Relaxed structures: R-3m HgIn(11-20) on F-43m BP(110)

3 cells of HgIn(11-20) on 6 of BP(110), with [1-100] along [1-10]; the film is strained by +4.7% and +0.7% in the plane and −4.2% along its normal. The learned potential PET-MAD placed the film on the substrate, for up to three pairs of terminations. DFT then relaxed up to 6 Å on each side of the interface, with the rest of the substrate held and the rest of the film rigid, and the same atoms of each slab alone.

The interface (84 B, 21 Hg, 21 In and 84 P atoms), relaxed in r2SCAN+rVV10:
210
Lattice="6.4021 0 0 0 13.5809 0 0 0 48" pbc="T T F"
P 0.001 1.087 7.27
P 3.201 1.087 7.27
P 0.001 5.614 7.27
P 3.201 5.614 7.27
P 0.001 10.141 7.27
P 3.201 10.141 7.27
B 1.602 2.029 7.741
B 4.803 2.029 7.741
B 1.602 6.556 7.741
B 4.803 6.556 7.741
B 1.602 11.083 7.741
B 4.803 11.083 7.741
B 0 0.004 8.989
B 3.201 0.004 8.989
P 1.601 3.427 9.012
P 4.802 3.427 9.012
B 0 4.531 8.989
B 3.201 4.531 8.989
P 1.601 7.954 9.012
P 4.802 7.954 9.012
B 0 9.058 8.989
B 3.201 9.058 8.989
P 1.601 12.481 9.012
P 4.802 12.481 9.012
P 0.001 1.128 10.609
P 3.202 1.128 10.609
B 1.602 2.262 10.622
B 4.803 2.262 10.622
P 0.001 5.655 10.609
P 3.202 5.655 10.609
B 1.602 6.789 10.622
B 4.803 6.789 10.622
P 0.001 10.182 10.609
P 3.202 10.182 10.609
B 1.602 11.316 10.622
B 4.803 11.316 10.622
B 0 0 12.216
B 3.201 0 12.216
P 1.601 3.395 12.216
P 4.802 3.395 12.216
B 0 4.527 12.216
B 3.201 4.527 12.216
P 1.601 7.922 12.216
P 4.802 7.922 12.216
B 0 9.054 12.216
B 3.201 9.054 12.216
P 1.601 12.449 12.216
P 4.802 12.449 12.216
P 0 1.132 13.816
P 3.201 1.132 13.816
B 1.601 2.264 13.816
B 4.802 2.264 13.816
P 0 5.659 13.816
P 3.201 5.659 13.816
B 1.601 6.79 13.816
B 4.802 6.79 13.816
P 0 10.186 13.816
P 3.201 10.186 13.816
B 1.601 11.317 13.816
B 4.802 11.317 13.816
B 0 0 15.417
B 3.201 0 15.417
P 1.601 3.395 15.417
P 4.802 3.395 15.417
B 0 4.527 15.417
B 3.201 4.527 15.417
P 1.601 7.922 15.417
P 4.802 7.922 15.417
B 0 9.054 15.417
B 3.201 9.054 15.417
P 1.601 12.449 15.417
P 4.802 12.449 15.417
P 0 1.132 17.017
P 3.201 1.132 17.017
B 1.601 2.264 17.017
B 4.802 2.264 17.017
P 0 5.659 17.017
P 3.201 5.659 17.017
B 1.601 6.79 17.017
B 4.802 6.79 17.017
P 0 10.186 17.017
P 3.201 10.186 17.017
B 1.601 11.317 17.017
B 4.802 11.317 17.017
B 0 0 18.618
B 3.201 0 18.618
P 1.601 3.395 18.618
P 4.802 3.395 18.618
B 0 4.527 18.618
B 3.201 4.527 18.618
P 1.601 7.922 18.618
P 4.802 7.922 18.618
B 0 9.054 18.618
B 3.201 9.054 18.618
P 1.601 12.449 18.618
P 4.802 12.449 18.618
P 0 1.132 20.218
P 3.201 1.132 20.218
B 1.601 2.264 20.218
B 4.802 2.264 20.218
P 0 5.659 20.218
P 3.201 5.659 20.218
B 1.601 6.79 20.218
B 4.802 6.79 20.218
P 0 10.186 20.218
P 3.201 10.186 20.218
B 1.601 11.317 20.218
B 4.802 11.317 20.218
B 0 0 21.819
B 3.201 0 21.819
P 1.601 3.395 21.819
P 4.802 3.395 21.819
B 0 4.527 21.819
B 3.201 4.527 21.819
P 1.601 7.922 21.819
P 4.802 7.922 21.819
B 0 9.054 21.819
B 3.201 9.054 21.819
P 1.601 12.449 21.819
P 4.802 12.449 21.819
P 0.001 1.13 23.434
P 3.202 1.135 23.411
B 1.6 2.264 23.42
B 4.803 2.263 23.419
P 0 5.662 23.42
P 3.202 5.661 23.423
B 1.599 6.793 23.422
B 4.804 6.793 23.42
P 0 10.19 23.422
P 3.201 10.185 23.425
B 1.601 11.318 23.421
B 4.802 11.319 23.422
B 3.202 0.001 24.998
P 1.596 3.397 25.023
P 4.81 3.396 25.024
B 0.001 4.524 25.012
B 3.203 4.526 25.024
P 1.592 7.925 25.031
P 4.811 7.925 25.026
B 3.201 9.04 25.022
B 6.401 9.066 25.026
P 1.607 12.449 25.028
P 4.795 12.449 25.03
B 0.001 13.572 25.047
P 3.206 1.156 26.578
B 1.601 2.264 26.62
B 4.811 2.259 26.618
P 0.001 5.633 26.634
P 3.204 5.697 26.615
B 1.588 6.786 26.624
B 4.815 6.789 26.621
P 3.198 10.155 26.64
P 6.398 10.223 26.634
B 1.612 11.315 26.627
B 4.784 11.32 26.633
P 0.005 1.119 26.68
B 3.199 0.019 28.117
B 3.218 4.506 28.111
B 6.391 9.025 28.138
P 1.637 3.406 28.232
P 4.785 3.397 28.239
B 0.005 4.469 28.23
B 3.189 8.967 28.216
B 0.004 13.469 28.241
P 1.56 7.907 28.267
P 4.822 7.914 28.254
P 1.658 12.452 28.25
P 4.746 12.453 28.267
In 3.147 1.733 29.739
In 6.376 6.222 29.826
In 3.207 10.782 29.783
Hg 3.207 5.624 30.106
Hg 0.079 10.13 30.136
Hg 6.379 1.003 30.258
Hg 0.783 3.701 31.597
Hg 3.145 13.13 31.746
Hg 4.034 9.163 31.992
In 4.326 2.774 32.166
In 5.994 7.212 32.532
In 0.796 11.422 32.537
In 2.47 6.13 32.792
Hg 6 0.423 33.249
In 1.952 2.19 33.934
Hg 1.729 8.891 33.871
In 4.241 11.433 33.941
Hg 4.981 4.94 33.979
Hg 3.57 0.324 35.519
In 5.704 2.587 35.519
Hg 1.436 4.851 35.519
In 3.57 7.114 35.519
Hg 5.704 9.378 35.519
In 1.436 11.641 35.519
Hg 0.355 0.32 37.191
In 2.494 2.581 37.153
Hg 4.623 4.847 37.191
In 0.36 7.108 37.153
Hg 2.489 9.374 37.191
In 4.628 11.635 37.153
Hg 3.563 0.327 38.949
In 5.699 2.59 38.917
Hg 1.429 4.854 38.949
In 3.565 7.117 38.917
Hg 5.697 9.381 38.949
In 1.431 11.644 38.917
In 2.487 2.587 40.54
In 0.353 7.114 40.54
In 4.621 11.641 40.54
Hg 0.355 0.322 40.736
Hg 4.623 4.849 40.736
Hg 2.489 9.376 40.736

The strained slab of R-3m HgIn(11-20) alone (21 Hg and 21 In atoms), relaxed in r2SCAN+rVV10:
42
Lattice="6.4021 0 0 0 13.5809 0 0 0 24" pbc="T T F"
In 4.329 1.003 6.382
Hg 0.997 1.306 6.713
Hg 3.555 3.843 6.866
Hg 0.52 8.595 7.336
In 5.241 6.144 7.754
In 5.125 11.887 7.838
Hg 4.023 9.108 8.078
Hg 0.92 4.108 8.251
In 1.671 11.104 8.41
Hg 2.842 0.182 8.941
In 2.333 6.693 8.872
In 5.155 2.293 9.198
Hg 6.338 13.446 10.363
Hg 3.925 4.669 10.507
In 1.876 2.417 10.598
In 6.062 6.855 10.702
Hg 1.811 9.125 10.657
In 4.04 11.342 10.738
Hg 2.956 0.082 12.276
In 5.09 2.346 12.276
Hg 0.822 4.609 12.276
In 2.956 6.872 12.276
Hg 5.09 9.136 12.276
In 0.822 11.399 12.276
Hg 6.142 0.078 13.948
In 1.879 2.339 13.911
Hg 4.008 4.605 13.948
In 6.148 6.866 13.911
Hg 1.874 9.132 13.948
In 4.013 11.393 13.911
Hg 2.949 0.085 15.707
In 5.084 2.349 15.675
Hg 0.815 4.612 15.707
In 2.95 6.875 15.675
Hg 5.083 9.139 15.707
In 0.816 11.402 15.675
In 1.873 2.345 17.298
In 6.141 6.872 17.298
In 4.006 11.399 17.298
Hg 6.143 0.08 17.494
Hg 4.009 4.607 17.494
Hg 1.875 9.134 17.494
